Relaxed structures from a DFT study of atomic H adsorbed on Ru(0001) precovered with 3.9 N per nm²

They can include metastable forms and reference structures, such as a clean host or a free molecule. Learned potentials proposed many of the starting structures, and made any amorphous part.

A slab (HN4Ru64), relaxed in rev-vdW-DF2 with the first 32 atoms held:
69
Lattice="10.8425 0 0 -5.4212 9.3898 0 0 0 20" pbc="T T F"
Ru 0 1.565 6
Ru 2.711 1.565 6
Ru 5.421 1.565 6
Ru 8.132 1.565 6
Ru -1.355 3.912 6
Ru 1.355 3.912 6
Ru 4.066 3.912 6
Ru 6.777 3.912 6
Ru -2.711 6.26 6
Ru 0 6.26 6
Ru 2.711 6.26 6
Ru 5.421 6.26 6
Ru -4.066 8.607 6
Ru -1.355 8.607 6
Ru 1.355 8.607 6
Ru 4.066 8.607 6
Ru 1.355 0.783 8.138
Ru 4.066 0.783 8.138
Ru 6.777 0.783 8.138
Ru 9.487 0.783 8.138
Ru 0 3.13 8.138
Ru 2.711 3.13 8.138
Ru 5.421 3.13 8.138
Ru 8.132 3.13 8.138
Ru -1.355 5.477 8.138
Ru 1.355 5.477 8.138
Ru 4.066 5.477 8.138
Ru 6.777 5.477 8.138
Ru -2.711 7.825 8.138
Ru 0 7.825 8.138
Ru 2.711 7.825 8.138
Ru 5.421 7.825 8.138
Ru 0 1.566 10.23
Ru 6.775 3.913 10.229
Ru 2.709 6.26 10.229
Ru -1.357 8.608 10.229
Ru 2.715 1.55 10.293
Ru 5.415 1.569 10.303
Ru 8.148 1.57 10.295
Ru -1.352 3.9 10.288
Ru 1.354 3.913 10.3
Ru 4.081 3.915 10.293
Ru 5.426 6.246 10.288
Ru -2.713 6.261 10.301
Ru 0.013 6.263 10.288
Ru -4.051 8.61 10.288
Ru 1.359 8.591 10.295
Ru 4.062 8.609 10.305
Ru 6.824 0.755 12.334
Ru 2.776 3.092 12.33
Ru -1.29 5.44 12.332
Ru 5.495 7.782 12.329
Ru 1.385 0.764 12.391
Ru 4.055 0.849 12.404
Ru 9.443 0.772 12.42
Ru 5.358 3.106 12.404
Ru 8.163 3.126 12.391
Ru -0.011 3.2 12.402
Ru 1.289 5.452 12.402
Ru 4.096 5.461 12.391
Ru 6.765 5.546 12.406
Ru -2.776 7.801 12.406
Ru 0.019 7.799 12.391
Ru 2.697 7.869 12.42
N 0.028 1.582 13.44
N 6.777 3.913 13.43
N 2.71 6.227 13.44
N -1.356 8.607 13.43
H 8.129 0.002 13.526

A slab (HN4Ru64), relaxed in rev-vdW-DF2 with the first 32 atoms held:
69
Lattice="10.8425 0 0 -5.4212 9.3898 0 0 0 20" pbc="T T F"
Ru 0 1.565 6
Ru 2.711 1.565 6
Ru 5.421 1.565 6
Ru 8.132 1.565 6
Ru -1.355 3.912 6
Ru 1.355 3.912 6
Ru 4.066 3.912 6
Ru 6.777 3.912 6
Ru -2.711 6.26 6
Ru 0 6.26 6
Ru 2.711 6.26 6
Ru 5.421 6.26 6
Ru -4.066 8.607 6
Ru -1.355 8.607 6
Ru 1.355 8.607 6
Ru 4.066 8.607 6
Ru 1.355 0.783 8.138
Ru 4.066 0.783 8.138
Ru 6.777 0.783 8.138
Ru 9.487 0.783 8.138
Ru 0 3.13 8.138
Ru 2.711 3.13 8.138
Ru 5.421 3.13 8.138
Ru 8.132 3.13 8.138
Ru -1.355 5.477 8.138
Ru 1.355 5.477 8.138
Ru 4.066 5.477 8.138
Ru 6.777 5.477 8.138
Ru -2.711 7.825 8.138
Ru 0 7.825 8.138
Ru 2.711 7.825 8.138
Ru 5.421 7.825 8.138
Ru 8.131 1.566 10.229
Ru 4.065 3.912 10.229
Ru -0.001 6.26 10.229
Ru -4.066 8.609 10.229
Ru 0.004 1.552 10.288
Ru 2.709 1.566 10.3
Ru 5.437 1.567 10.293
Ru -1.357 3.913 10.302
Ru 1.369 3.915 10.288
Ru 6.783 3.899 10.288
Ru 2.715 6.243 10.295
Ru -2.696 6.262 10.288
Ru 5.418 6.262 10.305
Ru -1.35 8.593 10.293
Ru 1.349 8.611 10.304
Ru 4.082 8.612 10.295
Ru 4.131 0.745 12.329
Ru 0.065 3.092 12.332
Ru 6.849 5.435 12.328
Ru 2.758 7.798 12.334
Ru 6.713 0.758 12.404
Ru 9.518 0.779 12.39
Ru 1.345 0.853 12.402
Ru 2.645 3.104 12.402
Ru 5.451 3.114 12.391
Ru 8.12 3.199 12.405
Ru -1.421 5.453 12.405
Ru 1.373 5.452 12.39
Ru 4.053 5.521 12.42
Ru -2.682 7.807 12.391
Ru 5.377 7.815 12.42
Ru -0.011 7.892 12.404
N 8.132 1.566 13.43
N 4.066 3.879 13.441
N -0.001 6.259 13.43
N -4.037 8.624 13.441
H 4.07 7.04 13.527

A slab (HN4Ru64), relaxed in rev-vdW-DF2 with the first 32 atoms held:
69
Lattice="10.8425 0 0 -5.4212 9.3898 0 0 0 20" pbc="T T F"
Ru 0 1.565 6
Ru 2.711 1.565 6
Ru 5.421 1.565 6
Ru 8.132 1.565 6
Ru -1.355 3.912 6
Ru 1.355 3.912 6
Ru 4.066 3.912 6
Ru 6.777 3.912 6
Ru -2.711 6.26 6
Ru 0 6.26 6
Ru 2.711 6.26 6
Ru 5.421 6.26 6
Ru -4.066 8.607 6
Ru -1.355 8.607 6
Ru 1.355 8.607 6
Ru 4.066 8.607 6
Ru 1.355 0.783 8.138
Ru 4.066 0.783 8.138
Ru 6.777 0.783 8.138
Ru 9.487 0.783 8.138
Ru 0 3.13 8.138
Ru 2.711 3.13 8.138
Ru 5.421 3.13 8.138
Ru 8.132 3.13 8.138
Ru -1.355 5.477 8.138
Ru 1.355 5.477 8.138
Ru 4.066 5.477 8.138
Ru 6.777 5.477 8.138
Ru -2.711 7.825 8.138
Ru 0 7.825 8.138
Ru 2.711 7.825 8.138
Ru 5.421 7.825 8.138
Ru 0 1.565 10.229
Ru 6.777 3.911 10.228
Ru 2.71 6.259 10.229
Ru -1.354 8.608 10.228
Ru 2.716 1.547 10.289
Ru 5.417 1.567 10.302
Ru 8.148 1.571 10.292
Ru -1.351 3.898 10.294
Ru 1.354 3.913 10.308
Ru 4.084 3.917 10.289
Ru 5.423 6.247 10.288
Ru -2.711 6.261 10.299
Ru 0.015 6.263 10.293
Ru -4.054 8.612 10.287
Ru 1.358 8.59 10.291
Ru 4.064 8.608 10.298
Ru 6.856 0.737 12.35
Ru 2.768 3.097 12.325
Ru -1.29 5.44 12.332
Ru 5.486 7.787 12.33
Ru 1.385 0.765 12.389
Ru 4.045 0.834 12.435
Ru 9.426 0.756 12.401
Ru 5.366 3.122 12.434
Ru 8.163 3.118 12.392
Ru -0.009 3.198 12.403
Ru 1.292 5.451 12.403
Ru 4.095 5.46 12.389
Ru 6.766 5.55 12.398
Ru -2.779 7.797 12.399
Ru 0.026 7.803 12.392
Ru 2.703 7.89 12.402
H 5.49 1.523 13.431
N 0.001 1.566 13.428
N 6.811 3.949 13.443
N 2.71 6.258 13.428
N -1.371 8.559 13.444

A slab (HN4Ru64), relaxed in rev-vdW-DF2 with the first 32 atoms held:
69
Lattice="10.8425 0 0 -5.4212 9.3898 0 0 0 20" pbc="T T F"
Ru 0 1.565 6
Ru 2.711 1.565 6
Ru 5.421 1.565 6
Ru 8.132 1.565 6
Ru -1.355 3.912 6
Ru 1.355 3.912 6
Ru 4.066 3.912 6
Ru 6.777 3.912 6
Ru -2.711 6.26 6
Ru 0 6.26 6
Ru 2.711 6.26 6
Ru 5.421 6.26 6
Ru -4.066 8.607 6
Ru -1.355 8.607 6
Ru 1.355 8.607 6
Ru 4.066 8.607 6
Ru 1.355 0.783 8.138
Ru 4.066 0.783 8.138
Ru 6.777 0.783 8.138
Ru 9.487 0.783 8.138
Ru 0 3.13 8.138
Ru 2.711 3.13 8.138
Ru 5.421 3.13 8.138
Ru 8.132 3.13 8.138
Ru -1.355 5.477 8.138
Ru 1.355 5.477 8.138
Ru 4.066 5.477 8.138
Ru 6.777 5.477 8.138
Ru -2.711 7.825 8.138
Ru 0 7.825 8.138
Ru 2.711 7.825 8.138
Ru 5.421 7.825 8.138
Ru -1.349 3.91 10.239
Ru 4.073 3.906 10.234
Ru -4.059 8.603 10.234
Ru 1.361 8.604 10.234
Ru 0.016 1.568 10.303
Ru 2.691 1.577 10.295
Ru 5.438 1.57 10.299
Ru 8.115 1.575 10.302
Ru 1.363 3.898 10.299
Ru 6.781 3.898 10.299
Ru -2.697 6.264 10.298
Ru -0.016 6.272 10.297
Ru 2.727 6.259 10.298
Ru 5.404 6.266 10.297
Ru -1.35 8.59 10.311
Ru 4.072 8.593 10.3
Ru 4.063 0.805 12.339
Ru 9.485 0.785 12.318
Ru 1.349 5.48 12.315
Ru 6.778 5.48 12.316
Ru 1.349 0.845 12.401
Ru 6.778 0.845 12.4
Ru 0.064 3.096 12.399
Ru 2.656 3.1 12.403
Ru 5.481 3.094 12.403
Ru 8.072 3.103 12.4
Ru -1.358 5.534 12.4
Ru 4.064 5.539 12.402
Ru -2.671 7.785 12.435
Ru -0.035 7.793 12.438
Ru 2.776 7.787 12.396
Ru 5.361 7.793 12.395
N -1.348 3.906 13.432
N 4.071 3.906 13.436
N -4.116 8.617 13.45
N 1.422 8.618 13.45
H -1.344 8.66 13.451

A slab (HN4Ru64), relaxed in rev-vdW-DF2 with the first 32 atoms held:
69
Lattice="10.8425 0 0 -5.4212 9.3898 0 0 0 20" pbc="T T F"
Ru 0 1.565 6
Ru 2.711 1.565 6
Ru 5.421 1.565 6
Ru 8.132 1.565 6
Ru -1.355 3.912 6
Ru 1.355 3.912 6
Ru 4.066 3.912 6
Ru 6.777 3.912 6
Ru -2.711 6.26 6
Ru 0 6.26 6
Ru 2.711 6.26 6
Ru 5.421 6.26 6
Ru -4.066 8.607 6
Ru -1.355 8.607 6
Ru 1.355 8.607 6
Ru 4.066 8.607 6
Ru 1.355 0.783 8.138
Ru 4.066 0.783 8.138
Ru 6.777 0.783 8.138
Ru 9.487 0.783 8.138
Ru 0 3.13 8.138
Ru 2.711 3.13 8.138
Ru 5.421 3.13 8.138
Ru 8.132 3.13 8.138
Ru -1.355 5.477 8.138
Ru 1.355 5.477 8.138
Ru 4.066 5.477 8.138
Ru 6.777 5.477 8.138
Ru -2.711 7.825 8.138
Ru 0 7.825 8.138
Ru 2.711 7.825 8.138
Ru 5.421 7.825 8.138
Ru -1.347 3.909 10.236
Ru 4.072 3.909 10.235
Ru -4.059 8.603 10.237
Ru 1.362 8.601 10.236
Ru 0.013 1.569 10.309
Ru 2.698 1.573 10.308
Ru 5.434 1.567 10.302
Ru 8.118 1.573 10.3
Ru 1.36 3.887 10.286
Ru 6.781 3.9 10.302
Ru -2.695 6.26 10.309
Ru -0.025 6.275 10.282
Ru 2.735 6.268 10.286
Ru 5.408 6.266 10.308
Ru -1.348 8.594 10.309
Ru 4.07 8.594 10.309
Ru 4.064 0.783 12.326
Ru 9.486 0.783 12.324
Ru 1.354 5.478 12.301
Ru 6.775 5.478 12.326
Ru 1.353 0.846 12.402
Ru 6.775 0.85 12.396
Ru 0.061 3.096 12.41
Ru 2.657 3.103 12.407
Ru 5.487 3.092 12.399
Ru 8.073 3.097 12.396
Ru -1.355 5.537 12.407
Ru 4.062 5.537 12.407
Ru -2.647 7.788 12.404
Ru -0.052 7.795 12.407
Ru 2.77 7.789 12.41
Ru 5.366 7.795 12.402
N -1.365 3.899 13.433
N 4.089 3.899 13.434
N -4.059 8.603 13.434
N 1.362 8.623 13.433
H 1.375 5.469 13.935

A slab (N4Ru64), relaxed in rev-vdW-DF2 with the first 32 atoms held:
68
Lattice="10.8425 0 0 -5.4212 9.3898 0 0 0 20" pbc="T T F"
Ru 0 1.565 6
Ru 2.711 1.565 6
Ru 5.421 1.565 6
Ru 8.132 1.565 6
Ru -1.355 3.912 6
Ru 1.355 3.912 6
Ru 4.066 3.912 6
Ru 6.777 3.912 6
Ru -2.711 6.26 6
Ru 0 6.26 6
Ru 2.711 6.26 6
Ru 5.421 6.26 6
Ru -4.066 8.607 6
Ru -1.355 8.607 6
Ru 1.355 8.607 6
Ru 4.066 8.607 6
Ru 1.355 0.783 8.138
Ru 4.066 0.783 8.138
Ru 6.777 0.783 8.138
Ru 9.487 0.783 8.138
Ru 0 3.13 8.138
Ru 2.711 3.13 8.138
Ru 5.421 3.13 8.138
Ru 8.132 3.13 8.138
Ru -1.355 5.477 8.138
Ru 1.355 5.477 8.138
Ru 4.066 5.477 8.138
Ru 6.777 5.477 8.138
Ru -2.711 7.825 8.138
Ru 0 7.825 8.138
Ru 2.711 7.825 8.138
Ru 5.421 7.825 8.138
Ru 8.131 1.565 10.229
Ru 4.065 3.913 10.23
Ru -0.001 6.261 10.229
Ru -4.067 8.608 10.23
Ru 0.005 1.55 10.292
Ru 2.708 1.567 10.302
Ru 5.436 1.568 10.293
Ru -1.358 3.914 10.302
Ru 1.37 3.916 10.292
Ru 6.782 3.898 10.292
Ru 2.716 6.245 10.293
Ru -2.696 6.263 10.292
Ru 5.418 6.262 10.302
Ru -1.35 8.593 10.293
Ru 1.352 8.609 10.302
Ru 4.081 8.61 10.293
Ru 4.131 0.745 12.331
Ru 0.065 3.092 12.331
Ru 6.842 5.439 12.331
Ru 2.776 7.787 12.332
Ru 6.712 0.758 12.405
Ru 9.515 0.767 12.392
Ru 1.344 0.851 12.405
Ru 2.646 3.105 12.405
Ru 5.449 3.114 12.391
Ru 8.121 3.198 12.405
Ru -1.42 5.453 12.405
Ru 1.383 5.462 12.392
Ru 4.055 5.546 12.405
Ru -2.683 7.809 12.391
Ru 5.356 7.8 12.405
Ru -0.011 7.893 12.405
N 8.128 1.567 13.429
N 4.063 3.914 13.43
N -0.004 6.262 13.429
N -4.069 8.609 13.43
